Relaxed structures: Pm-3m ZrIr3(100) on Pnma Cs2S(001)

6 cells of ZrIr3(100) on 2 of Cs2S(001), with [011] along [010]; the film is strained by +1.3% and −4.0% in the plane and +1.3% along its normal. The learned potential PET-MAD placed the film on the substrate, for up to three pairs of terminations. DFT then relaxed up to 6 Å on each side of the interface, with the rest of the substrate held and the rest of the film rigid, and the same atoms of each slab alone.

The interface (32 Cs, 54 Ir, 16 S and 18 Zr atoms), relaxed in r2SCAN+rVV10:
120
Lattice="5.354 0 0 0 16.938 0 0 0 44.8" pbc="T T F"
Cs 1.34 0.327 6.673
Cs 1.34 8.796 6.673
Cs 4.018 5.472 7.535
Cs 4.018 13.941 7.535
S 4.014 2.082 7.596
S 4.014 10.551 7.596
Cs 1.339 3.072 9.385
Cs 1.339 11.541 9.385
S 1.335 6.48 9.563
S 1.335 14.949 9.563
Cs 4.021 0.193 10.407
Cs 4.021 8.662 10.407
Cs 4.016 4.454 11.933
Cs 4.016 12.923 11.933
S 1.339 2.183 12.596
S 1.339 10.652 12.596
Cs 1.339 7.213 12.997
Cs 1.339 15.682 12.997
Cs 4.016 1.256 14.514
Cs 4.016 9.725 14.514
S 4.016 6.286 14.916
S 4.016 14.755 14.916
Cs 1.339 4.015 15.579
Cs 1.339 12.484 15.579
Cs 1.339 8.25 17.14
Cs 1.339 16.719 17.14
S 4.016 2.051 17.804
S 4.016 10.52 17.804
Cs 4.016 5.49 18.205
Cs 4.016 13.959 18.205
Cs 1.339 2.979 19.722
Cs 1.339 11.448 19.722
S 1.339 6.418 20.123
S 1.339 14.887 20.123
Cs 4.016 0.219 20.787
Cs 4.016 8.688 20.787
Cs 3.852 4.907 21.974
Cs 4.184 13.378 21.975
S 0.409 2.379 22.93
S 2.284 10.847 22.93
Cs 2.61 8.056 24.89
Cs 0.094 16.524 24.887
Cs 2.952 2.361 25.116
Cs 5.099 10.831 25.116
Cs 0.286 4.944 25.367
Cs 2.411 13.411 25.371
S 5.349 7.957 26.915
S 2.71 16.426 26.915
Ir 4.093 0.942 28.17
Ir 1.317 0.954 28.157
Ir 1.371 3.715 28.233
Ir 4.035 3.725 28.228
Ir 1.407 6.519 28.177
Ir 3.98 6.497 28.158
Ir 1.388 9.423 28.157
Ir 3.965 9.41 28.17
Ir 1.334 12.184 28.233
Ir 4.024 12.194 28.228
Ir 1.298 14.989 28.178
Ir 4.079 14.966 28.158
Zr 0.015 5.151 30.144
Ir 0.011 7.96 30.14
Zr 2.691 13.62 30.144
Ir 2.695 16.429 30.14
Ir 0.02 2.326 30.155
Zr 2.699 2.297 30.154
Ir 2.692 5.124 30.158
Zr 2.688 7.963 30.167
Zr 0.007 10.765 30.154
Ir 2.686 10.796 30.155
Ir 0.014 13.593 30.158
Zr 0.017 16.431 30.167
Ir 1.355 0.905 32.15
Ir 1.352 6.546 32.149
Ir 4.029 6.546 32.148
Ir 1.351 9.374 32.15
Ir 1.353 15.016 32.149
Ir 4.031 15.014 32.148
Ir 4.032 0.904 32.151
Ir 1.354 3.724 32.158
Ir 4.032 3.726 32.157
Ir 4.027 9.372 32.151
Ir 1.351 12.193 32.159
Ir 4.028 12.196 32.157
Zr 2.691 2.315 34.13
Zr 0.014 5.138 34.13
Zr 2.691 7.961 34.13
Zr 0.014 10.784 34.13
Zr 2.691 13.607 34.13
Zr 0.014 16.43 34.13
Ir 0.015 2.313 34.169
Ir 2.691 5.136 34.169
Ir 0.015 7.959 34.169
Ir 2.691 10.782 34.169
Ir 0.015 13.605 34.169
Ir 2.691 16.428 34.169
Ir 1.355 0.899 36.158
Ir 4.034 0.901 36.158
Ir 1.357 3.724 36.158
Ir 4.032 3.722 36.158
Ir 1.355 6.545 36.158
Ir 4.034 6.548 36.158
Ir 1.357 9.37 36.158
Ir 4.032 9.368 36.158
Ir 1.355 12.191 36.158
Ir 4.034 12.194 36.158
Ir 1.357 15.016 36.158
Ir 4.032 15.014 36.158
Ir 0.018 2.311 38.079
Zr 2.695 2.314 38.147
Zr 0.018 5.137 38.147
Ir 2.695 5.134 38.079
Ir 0.018 7.957 38.079
Zr 2.695 7.96 38.147
Zr 0.018 10.783 38.147
Ir 2.695 10.78 38.079
Ir 0.018 13.603 38.079
Zr 2.695 13.606 38.147
Zr 0.018 16.429 38.147
Ir 2.695 16.426 38.079

The strained slab of Pm-3m ZrIr3(100) alone (54 Ir and 18 Zr atoms), relaxed in r2SCAN+rVV10:
72
Lattice="5.354 0 0 0 16.938 0 0 0 23.04" pbc="T T F"
Ir 1.353 0.939 6.542
Ir 4.03 0.94 6.542
Ir 1.353 3.763 6.542
Ir 4.03 3.762 6.542
Ir 1.353 6.585 6.542
Ir 4.03 6.586 6.542
Ir 1.353 9.409 6.542
Ir 4.03 9.409 6.542
Ir 1.353 12.232 6.542
Ir 4.03 12.232 6.542
Ir 1.353 15.055 6.542
Ir 4.03 15.055 6.542
Ir 0.015 2.351 8.481
Zr 2.692 2.351 8.456
Zr 0.015 5.174 8.456
Ir 2.692 5.174 8.481
Ir 0.015 7.997 8.481
Zr 2.692 7.997 8.456
Zr 0.015 10.82 8.456
Ir 2.692 10.82 8.481
Ir 0.015 13.643 8.481
Zr 2.692 13.643 8.456
Zr 0.015 16.466 8.456
Ir 2.692 16.466 8.481
Ir 1.353 0.94 10.465
Ir 4.03 0.94 10.465
Ir 1.353 3.763 10.465
Ir 4.03 3.763 10.465
Ir 1.353 6.586 10.465
Ir 4.03 6.586 10.465
Ir 1.353 9.409 10.465
Ir 4.03 9.409 10.465
Ir 1.353 12.232 10.465
Ir 4.03 12.232 10.465
Ir 1.353 15.055 10.465
Ir 4.03 15.055 10.465
Zr 2.691 2.352 12.442
Zr 0.014 5.175 12.442
Zr 2.691 7.998 12.442
Zr 0.014 10.821 12.442
Zr 2.691 13.644 12.442
Zr 0.014 16.467 12.442
Ir 0.015 2.35 12.481
Ir 2.692 5.173 12.481
Ir 0.015 7.997 12.481
Ir 2.692 10.819 12.481
Ir 0.015 13.643 12.481
Ir 2.692 16.465 12.481
Ir 1.355 0.936 14.47
Ir 4.034 0.939 14.47
Ir 1.357 3.762 14.47
Ir 4.032 3.759 14.47
Ir 1.355 6.582 14.47
Ir 4.034 6.585 14.47
Ir 1.357 9.408 14.47
Ir 4.032 9.405 14.47
Ir 1.355 12.228 14.47
Ir 4.034 12.231 14.47
Ir 1.357 15.054 14.47
Ir 4.032 15.052 14.47
Ir 0.018 2.348 16.391
Ir 2.695 5.171 16.391
Ir 0.018 7.994 16.391
Ir 2.695 10.817 16.391
Ir 0.018 13.64 16.391
Ir 2.695 16.463 16.391
Zr 2.695 2.352 16.459
Zr 0.018 5.175 16.459
Zr 2.695 7.998 16.459
Zr 0.018 10.821 16.459
Zr 2.695 13.644 16.459
Zr 0.018 16.467 16.459

The interface (32 Cs, 54 Ir, 16 S and 18 Zr atoms), relaxed in r2SCAN+rVV10:
120
Lattice="5.354 0 0 0 16.938 0 0 0 44.8" pbc="T T F"
Cs 1.34 0.327 6.564
Cs 1.34 8.796 6.564
Cs 4.018 5.472 7.426
Cs 4.018 13.941 7.426
S 4.014 2.082 7.487
S 4.014 10.551 7.487
Cs 1.339 3.072 9.276
Cs 1.339 11.541 9.276
S 1.335 6.48 9.454
S 1.335 14.949 9.454
Cs 4.021 0.193 10.299
Cs 4.021 8.662 10.299
Cs 4.016 4.454 11.824
Cs 4.016 12.923 11.824
S 1.339 2.183 12.488
S 1.339 10.652 12.488
Cs 1.339 7.213 12.889
Cs 1.339 15.682 12.889
Cs 4.016 1.256 14.406
Cs 4.016 9.725 14.406
S 4.016 6.286 14.807
S 4.016 14.755 14.807
Cs 1.339 4.015 15.47
Cs 1.339 12.484 15.47
Cs 1.339 8.25 17.031
Cs 1.339 16.719 17.031
S 4.016 2.051 17.695
S 4.016 10.52 17.695
Cs 4.016 5.49 18.096
Cs 4.016 13.959 18.096
Cs 1.339 2.979 19.613
Cs 1.339 11.448 19.613
S 1.339 6.418 20.014
S 1.339 14.887 20.014
Cs 4.016 0.219 20.678
Cs 4.016 8.688 20.678
Cs 4.103 12.868 21.942
Cs 4.044 4.594 22.033
S 1.421 2.11 22.712
S 1.546 10.705 22.854
Cs 1.297 15.921 23.227
Cs 1.647 7.746 24.807
Cs 4.279 10.293 25.03
Cs 4.078 1.094 25.068
Cs 1.282 4.087 25.3
Cs 1.768 13.077 25.347
S 4.451 6.524 26.74
S 4.514 14.995 26.777
Ir 0.522 2.309 28.443
Ir 3.205 5.143 28.424
Ir 0.455 7.948 28.418
Ir 3.239 16.394 28.433
Zr 0.59 16.479 28.431
Zr 3.202 2.305 28.486
Zr 0.542 5.098 28.496
Zr 3.115 8.006 28.47
Zr 0.486 10.768 28.488
Ir 3.161 10.775 28.45
Zr 3.14 13.536 28.504
Ir 0.469 13.615 28.471
Ir 1.882 0.875 30.398
Ir 4.553 0.883 30.405
Ir 1.876 3.728 30.399
Ir 4.544 3.72 30.412
Ir 1.843 6.538 30.41
Ir 4.517 6.544 30.417
Ir 1.799 9.345 30.404
Ir 4.485 9.356 30.42
Ir 1.803 12.19 30.414
Ir 4.489 12.181 30.426
Ir 1.84 15.018 30.414
Ir 4.521 15.015 30.428
Ir 0.516 2.302 32.42
Zr 3.193 2.303 32.417
Zr 0.511 5.123 32.419
Ir 3.189 5.127 32.415
Ir 0.496 7.943 32.416
Zr 3.173 7.951 32.424
Zr 0.49 10.769 32.427
Ir 3.167 10.77 32.426
Ir 0.495 13.597 32.42
Zr 3.173 13.595 32.421
Zr 0.512 16.423 32.423
Ir 3.189 16.417 32.417
Ir 1.842 0.891 34.412
Ir 4.519 0.891 34.412
Ir 1.842 3.714 34.412
Ir 4.519 3.714 34.412
Ir 1.842 6.537 34.412
Ir 4.519 6.537 34.412
Ir 1.842 9.36 34.412
Ir 4.519 9.36 34.412
Ir 1.842 12.183 34.412
Ir 4.519 12.183 34.412
Ir 1.842 15.006 34.412
Ir 4.519 15.006 34.412
Ir 0.503 2.302 36.424
Zr 3.181 2.304 36.387
Zr 0.504 5.127 36.387
Ir 3.18 5.125 36.424
Ir 0.503 7.948 36.424
Zr 3.181 7.95 36.387
Zr 0.504 10.773 36.387
Ir 3.18 10.771 36.424
Ir 0.503 13.594 36.424
Zr 3.181 13.596 36.387
Zr 0.504 16.419 36.387
Ir 3.18 16.417 36.424
Ir 1.844 0.887 38.306
Ir 4.522 0.889 38.307
Ir 1.845 3.712 38.307
Ir 4.521 3.71 38.306
Ir 1.844 6.533 38.306
Ir 4.522 6.535 38.307
Ir 1.845 9.358 38.307
Ir 4.521 9.356 38.306
Ir 1.844 12.179 38.306
Ir 4.522 12.181 38.307
Ir 1.845 15.005 38.307
Ir 4.521 15.002 38.306

The strained slab of Pm-3m ZrIr3(100) alone (54 Ir and 18 Zr atoms), relaxed in r2SCAN+rVV10:
72
Lattice="5.354 0 0 0 16.938 0 0 0 23.04" pbc="T T F"
Zr 3.256 2.274 6.586
Zr 0.579 5.096 6.586
Zr 3.256 7.92 6.586
Zr 0.579 10.742 6.586
Zr 3.256 13.566 6.586
Zr 0.579 16.388 6.586
Ir 0.579 2.272 6.651
Ir 3.256 5.096 6.65
Ir 0.578 7.918 6.65
Ir 3.256 10.742 6.65
Ir 0.578 13.564 6.65
Ir 3.256 16.387 6.651
Ir 1.917 0.861 8.567
Ir 4.594 0.861 8.567
Ir 1.917 3.684 8.567
Ir 4.594 3.684 8.567
Ir 1.917 6.508 8.567
Ir 4.594 6.507 8.567
Ir 1.917 9.33 8.567
Ir 4.594 9.331 8.567
Ir 1.917 12.153 8.567
Ir 4.594 12.153 8.567
Ir 1.917 14.976 8.567
Ir 4.594 14.976 8.567
Ir 0.578 2.273 10.57
Zr 3.255 2.273 10.573
Zr 0.578 5.096 10.573
Ir 3.255 5.096 10.57
Ir 0.578 7.919 10.57
Zr 3.255 7.919 10.573
Zr 0.578 10.742 10.573
Ir 3.255 10.742 10.57
Ir 0.578 13.565 10.57
Zr 3.255 13.565 10.573
Zr 0.578 16.389 10.573
Ir 3.255 16.388 10.57
Ir 1.916 0.862 12.564
Ir 4.593 0.862 12.564
Ir 1.916 3.685 12.564
Ir 4.593 3.685 12.564
Ir 1.916 6.508 12.564
Ir 4.593 6.508 12.564
Ir 1.916 9.331 12.564
Ir 4.593 9.331 12.564
Ir 1.916 12.154 12.564
Ir 4.593 12.154 12.564
Ir 1.916 14.977 12.564
Ir 4.593 14.977 12.564
Zr 3.255 2.275 14.539
Zr 0.578 5.098 14.539
Zr 3.255 7.921 14.539
Zr 0.578 10.744 14.539
Zr 3.255 13.567 14.539
Zr 0.578 16.39 14.539
Ir 0.578 2.273 14.575
Ir 3.254 5.096 14.575
Ir 0.578 7.919 14.575
Ir 3.254 10.742 14.575
Ir 0.578 13.565 14.575
Ir 3.254 16.388 14.575
Ir 1.918 0.858 16.457
Ir 4.596 0.86 16.459
Ir 1.919 3.683 16.459
Ir 4.595 3.681 16.457
Ir 1.918 6.504 16.457
Ir 4.596 6.506 16.459
Ir 1.919 9.329 16.459
Ir 4.595 9.327 16.457
Ir 1.918 12.15 16.457
Ir 4.596 12.152 16.459
Ir 1.919 14.975 16.459
Ir 4.595 14.973 16.457
